Relaxed structures from a DFT study of these cases:
- Al on Ti's site in TiSi (Pnma)
- Al on Si's site in TiSi (Pnma)

They can include metastable forms and reference structures, such as a clean host or a free molecule. Learned potentials proposed many of the starting structures, and made any amorphous part.

A periodic cell (AlSi96Ti95), relaxed in r2SCAN:
192
Lattice="0 -10.8938 9.9812 0 10.8938 9.9812 -13.0156 0 -9.9812" pbc="T T T"
Si -12.724 -2.721 -6.768
Ti -10.904 -0.895 -6.849
Si -12.733 0.908 -6.767
Si -9.502 0.908 -5.646
Ti -11.872 -2.727 -4.353
Ti -11.872 4.542 -4.353
Si -10.053 -0.921 -4.255
Ti -11.868 0.908 -4.347
Si -10.053 2.737 -4.255
Si -6.798 -0.907 -3.224
Ti -8.616 -2.728 -3.136
Ti -8.626 0.908 -3.129
Ti -10.908 -4.534 -1.859
Ti -4.401 -0.907 -1.858
Ti -10.908 6.35 -1.859
Si -12.73 -6.353 -1.777
Si -12.733 -2.724 -1.775
Si -6.223 -2.723 -1.775
Ti -10.912 -0.909 -1.846
Si -12.731 0.908 -1.772
Si -6.224 0.908 -1.775
Ti -10.912 2.725 -1.846
Si -12.733 4.54 -1.775
Si -12.73 8.169 -1.777
Si -9.479 -6.347 -0.725
Si -9.475 -2.722 -0.722
Si -9.478 0.908 -0.717
Si -2.969 0.908 -0.724
Si -9.475 4.538 -0.722
Ti -7.654 -4.541 -0.639
Ti -7.654 -0.908 -0.641
Ti -7.654 2.723 -0.641
Ti -11.884 -9.986 0.638
Ti -11.875 -6.348 0.634
Ti -11.872 -2.722 0.638
Ti -5.362 -2.72 0.639
Ti -11.871 0.908 0.641
Ti -5.363 0.908 0.639
Ti -11.872 4.538 0.638
Ti -5.362 4.535 0.639
Ti -11.875 8.163 0.634
Si -10.051 -8.163 0.716
Si -10.051 -4.537 0.72
Si -10.047 -0.908 0.725
Si -3.539 -0.907 0.721
Si -10.047 2.724 0.725
Si -3.539 2.723 0.721
Si -10.051 6.352 0.72
Ti -8.611 -6.348 1.849
Si -6.788 -4.535 1.774
Si -6.794 -0.907 1.774
Si -0.288 -0.91 1.773
Si -6.794 2.723 1.774
Si -6.788 6.351 1.774
Ti -8.611 8.164 1.849
Ti -8.615 -2.725 1.854
Ti -2.109 -2.722 1.856
Ti -8.616 0.908 1.856
Ti -2.107 0.908 1.853
Ti -8.615 4.541 1.854
Ti -10.904 -8.183 3.132
Ti -10.907 -4.54 3.134
Ti -4.398 -4.536 3.136
Ti -10.908 -0.909 3.136
Ti -4.399 -0.907 3.135
Ti -10.908 2.724 3.136
Ti -4.399 2.723 3.135
Ti -10.907 6.355 3.134
Ti -4.398 6.351 3.136
Si -12.724 -6.358 3.213
Si -6.222 -6.352 3.215
Si -12.73 -2.725 3.217
Si -6.221 -2.722 3.219
Si -12.732 0.908 3.218
Si -6.222 0.908 3.219
Si -12.73 4.54 3.217
Si -6.221 4.537 3.219
Si -6.222 8.168 3.215
Ti -7.657 -8.181 4.338
Si -9.474 -6.356 4.261
Si -2.966 -6.352 4.269
Ti -7.653 -4.542 4.35
Ti -1.144 -4.536 4.349
Si -9.475 -2.723 4.268
Si -2.968 -2.722 4.27
Ti -1.144 -0.91 4.35
Si -9.477 0.908 4.268
Si -2.966 0.908 4.269
Ti -1.144 2.725 4.35
Si -9.475 4.539 4.268
Si -2.968 4.538 4.27
Ti -7.653 6.357 4.35
Si -9.474 8.172 4.261
Ti -7.657 9.997 4.338
Ti -7.653 -0.907 4.354
Ti -7.653 2.723 4.354
Ti -5.357 -9.986 5.633
Ti -5.364 -6.355 5.629
Ti -11.87 -2.724 5.629
Ti -5.363 -2.721 5.632
Ti -11.872 0.908 5.629
Ti -5.364 0.908 5.634
Ti -11.87 4.54 5.629
Ti -5.363 4.537 5.632
Ti -5.364 8.171 5.629
Si -3.538 -8.169 5.711
Si -10.046 -4.54 5.71
Si -3.541 -4.538 5.714
Si -10.049 -0.908 5.712
Si -3.539 -0.907 5.713
Si -10.049 2.724 5.712
Si -3.539 2.722 5.713
Si -10.046 6.356 5.71
Si -3.541 6.354 5.714
Si -6.798 -8.171 6.758
Ti -8.616 -6.35 6.845
Ti -2.109 -6.355 6.845
Si -6.793 -4.537 6.764
Si -0.288 -4.54 6.762
Ti -8.618 -2.723 6.845
Ti -2.109 -2.723 6.845
Si -6.796 -0.907 6.77
Si -0.285 -0.908 6.764
Ti -8.621 0.908 6.846
Ti -2.107 0.908 6.846
Si -6.796 2.722 6.77
Si -0.285 2.724 6.764
Ti -8.618 4.539 6.845
Ti -2.109 4.539 6.845
Si -6.793 6.352 6.764
Si -0.288 6.355 6.762
Ti -2.109 8.17 6.845
Ti -4.401 -8.171 8.124
Ti -4.401 -4.538 8.127
Ti -10.909 -0.909 8.127
Ti -4.397 -0.909 8.127
Ti -10.909 2.725 8.127
Ti -4.397 2.724 8.127
Ti -4.401 6.354 8.127
Si -6.223 -6.355 8.206
Si -6.226 -2.72 8.213
Si -12.728 0.908 8.208
Si -6.219 0.908 8.217
Si -6.226 4.536 8.213
Si -9.487 0.908 9.24
Ti -1.144 -8.172 9.34
Si -2.968 -6.356 9.258
Ti -7.654 -4.538 9.342
Ti -1.145 -4.541 9.34
Si -9.479 -2.731 9.257
Si -2.966 -2.726 9.259
Ti -1.145 -0.909 9.341
Si -2.966 0.908 9.261
Ti -1.145 2.724 9.341
Si -2.966 4.541 9.259
Ti -1.145 6.356 9.34
Si -2.968 8.172 9.258
Ti -1.144 9.988 9.34
Ti -7.661 -0.906 9.35
Ti -7.661 2.722 9.35
Ti -5.355 -2.731 10.622
Ti -5.344 0.908 10.618
Ti -5.355 4.546 10.622
Si -3.538 -4.542 10.703
Si -10.051 -0.915 10.697
Si -3.535 -0.912 10.702
Si -3.535 2.727 10.702
Si -3.538 6.357 10.703
Si -0.288 -8.168 11.754
Ti -2.109 -6.356 11.838
Si -0.286 -4.539 11.755
Ti -2.108 -2.726 11.837
Si -6.788 -0.907 11.762
Si -0.287 -0.908 11.755
Ti -2.112 0.908 11.836
Si -6.788 2.723 11.762
Si -0.287 2.724 11.755
Ti -2.108 4.541 11.837
Si -0.286 6.355 11.755
Al -8.701 0.908 11.95
Ti -4.393 -0.915 13.114
Ti -4.393 2.73 13.114
Si -6.197 0.908 13.214
Si -2.964 0.908 14.249
Ti -1.144 -4.543 14.33
Si -2.966 -2.726 14.25
Ti -1.144 -0.91 14.331
Ti -1.144 2.725 14.331
Si -3.538 -0.909 15.692
Si -0.286 -0.908 16.745
Si -0.286 2.723 16.745
Ti -2.109 0.908 16.826

A periodic cell (AlSi95Ti96), relaxed in r2SCAN:
192
Lattice="0 -10.8938 9.9812 0 10.8938 9.9812 -13.0156 0 -9.9812" pbc="T T T"
Ti -10.926 -0.958 -6.865
Si -12.741 -2.733 -6.763
Si -12.692 0.908 -6.753
Al -9.46 0.908 -5.759
Ti -11.872 -2.729 -4.35
Si -10.04 -0.909 -4.272
Ti -11.887 0.908 -4.33
Si -10.04 2.725 -4.272
Ti -11.872 4.544 -4.35
Si -6.793 -0.91 -3.208
Ti -8.615 -2.732 -3.132
Ti -8.613 0.908 -3.107
Ti -10.908 -4.539 -1.856
Ti -10.909 -0.911 -1.85
Ti -4.398 -0.908 -1.852
Ti -10.909 2.727 -1.85
Ti -10.908 6.354 -1.856
Si -12.731 -6.354 -1.773
Si -12.731 -2.725 -1.772
Si -6.22 -2.725 -1.771
Si -12.731 0.908 -1.769
Si -6.22 0.908 -1.769
Si -12.731 4.541 -1.772
Si -12.731 8.17 -1.773
Si -9.477 -6.353 -0.725
Si -9.477 -2.724 -0.72
Si -9.481 0.908 -0.715
Si -2.966 0.908 -0.72
Si -9.477 4.54 -0.72
Ti -7.653 -4.539 -0.641
Ti -7.654 -0.907 -0.637
Ti -7.654 2.723 -0.637
Ti -11.867 -9.986 0.637
Ti -11.873 -6.354 0.641
Ti -11.872 -2.724 0.641
Ti -5.36 -2.722 0.641
Ti -11.872 0.908 0.644
Ti -5.361 0.908 0.642
Ti -11.872 4.539 0.641
Ti -5.36 4.537 0.641
Ti -11.873 8.17 0.641
Si -10.047 -8.169 0.712
Si -10.048 -4.539 0.722
Si -10.049 -0.909 0.725
Si -3.538 -0.907 0.723
Si -10.049 2.724 0.725
Si -3.538 2.722 0.723
Si -10.048 6.355 0.722
Si -6.792 -4.535 1.771
Si -6.793 -0.907 1.774
Si -0.286 -0.904 1.778
Si -6.793 2.723 1.774
Si -6.792 6.351 1.771
Ti -8.614 -6.353 1.855
Ti -8.616 -2.723 1.856
Ti -2.109 -2.722 1.854
Ti -8.616 0.908 1.857
Ti -2.107 0.908 1.858
Ti -8.616 4.539 1.856
Ti -8.614 8.168 1.855
Ti -10.926 -8.12 3.116
Ti -10.91 -4.534 3.136
Ti -4.394 -4.533 3.134
Ti -10.909 -0.908 3.136
Ti -4.398 -0.907 3.137
Ti -10.909 2.723 3.136
Ti -4.398 2.723 3.137
Ti -4.394 6.349 3.134
Ti -10.91 6.35 3.136
Si -12.741 -6.346 3.218
Si -6.209 -6.342 3.214
Si -12.733 -2.721 3.218
Si -6.22 -2.721 3.217
Si -12.732 0.908 3.218
Si -6.221 0.908 3.218
Si -12.733 4.537 3.218
Si -6.22 4.537 3.217
Si -6.209 8.157 3.214
Si -2.973 -6.357 4.267
Si -9.476 -6.348 4.271
Si -9.476 -2.721 4.267
Si -2.964 -2.721 4.27
Ti -1.142 -0.903 4.349
Si -9.476 0.908 4.267
Si -2.966 0.908 4.27
Ti -1.142 2.718 4.349
Si -9.476 4.536 4.267
Si -2.964 4.537 4.27
Si -9.476 8.163 4.271
Ti -7.618 -8.117 4.359
Ti -7.651 -4.533 4.35
Ti -1.149 -4.545 4.351
Ti -7.652 -0.907 4.35
Ti -7.652 2.723 4.35
Ti -7.651 6.349 4.35
Ti -7.618 9.933 4.359
Ti -5.368 -9.986 5.632
Ti -5.364 -6.353 5.632
Ti -11.872 -2.722 5.63
Ti -5.361 -2.722 5.631
Ti -11.871 0.908 5.63
Ti -5.36 0.908 5.631
Ti -11.872 4.538 5.63
Ti -5.361 4.538 5.631
Ti -5.364 8.169 5.632
Si -3.543 -8.171 5.714
Si -10.047 -4.534 5.712
Si -3.54 -4.539 5.711
Si -10.048 -0.907 5.711
Si -3.537 -0.907 5.714
Si -10.048 2.723 5.711
Si -3.537 2.723 5.714
Si -10.047 6.35 5.712
Si -3.54 6.355 5.711
Si -6.793 -8.168 6.773
Ti -2.11 -6.356 6.845
Ti -8.615 -6.347 6.849
Si -6.791 -4.537 6.764
Si -0.288 -4.541 6.764
Ti -8.615 -2.722 6.844
Ti -2.109 -2.725 6.847
Si -6.791 -0.907 6.763
Si -0.288 -0.911 6.766
Ti -8.613 0.908 6.838
Ti -2.108 0.908 6.849
Si -6.791 2.723 6.763
Si -0.288 2.727 6.766
Ti -8.615 4.538 6.844
Ti -2.109 4.541 6.847
Si -6.791 6.352 6.764
Si -0.288 6.356 6.764
Ti -2.11 8.171 6.845
Ti -4.398 -8.17 8.129
Ti -4.397 -4.539 8.126
Ti -10.909 -0.912 8.12
Ti -4.398 -0.908 8.127
Ti -10.909 2.727 8.12
Ti -4.398 2.724 8.127
Ti -4.397 6.354 8.126
Si -6.22 -6.353 8.211
Si -6.221 -2.723 8.207
Si -12.729 0.908 8.207
Si -6.221 0.908 8.208
Si -6.221 4.539 8.207
Si -9.481 0.908 9.241
Ti -1.144 -8.17 9.342
Si -2.967 -6.356 9.259
Ti -7.653 -4.539 9.341
Ti -1.146 -4.539 9.34
Si -9.477 -2.725 9.256
Si -2.968 -2.724 9.26
Ti -7.653 -0.907 9.339
Ti -1.147 -0.908 9.343
Si -2.969 0.908 9.262
Ti -7.653 2.723 9.339
Ti -1.147 2.724 9.343
Si -2.968 4.539 9.26
Ti -1.146 6.355 9.34
Si -2.967 8.171 9.259
Ti -1.144 9.986 9.342
Ti -5.359 -2.729 10.618
Ti -5.361 0.908 10.624
Ti -5.359 4.544 10.618
Si -3.538 -4.541 10.702
Si -10.047 -0.91 10.694
Si -3.541 -0.908 10.704
Si -3.541 2.724 10.704
Si -3.538 6.357 10.702
Si -0.286 -8.174 11.759
Ti -2.109 -6.356 11.835
Si -0.289 -4.537 11.753
Ti -2.111 -2.723 11.837
Si -6.782 -0.917 11.754
Si -0.288 -0.908 11.755
Ti -8.581 0.908 11.756
Ti -2.111 0.908 11.838
Si -6.782 2.733 11.754
Si -0.288 2.723 11.755
Ti -2.111 4.539 11.837
Si -0.289 6.352 11.753
Ti -4.403 -0.9 13.117
Ti -4.403 2.716 13.117
Si -6.254 0.908 13.205
Si -2.973 -2.721 14.249
Ti -1.149 -4.533 14.332
Ti -1.148 -0.907 14.332
Si -2.972 0.908 14.251
Ti -1.148 2.723 14.332
Si -3.543 -0.907 15.695
Si -0.288 -0.908 16.745
Si -0.288 2.723 16.745
Ti -2.11 0.908 16.828
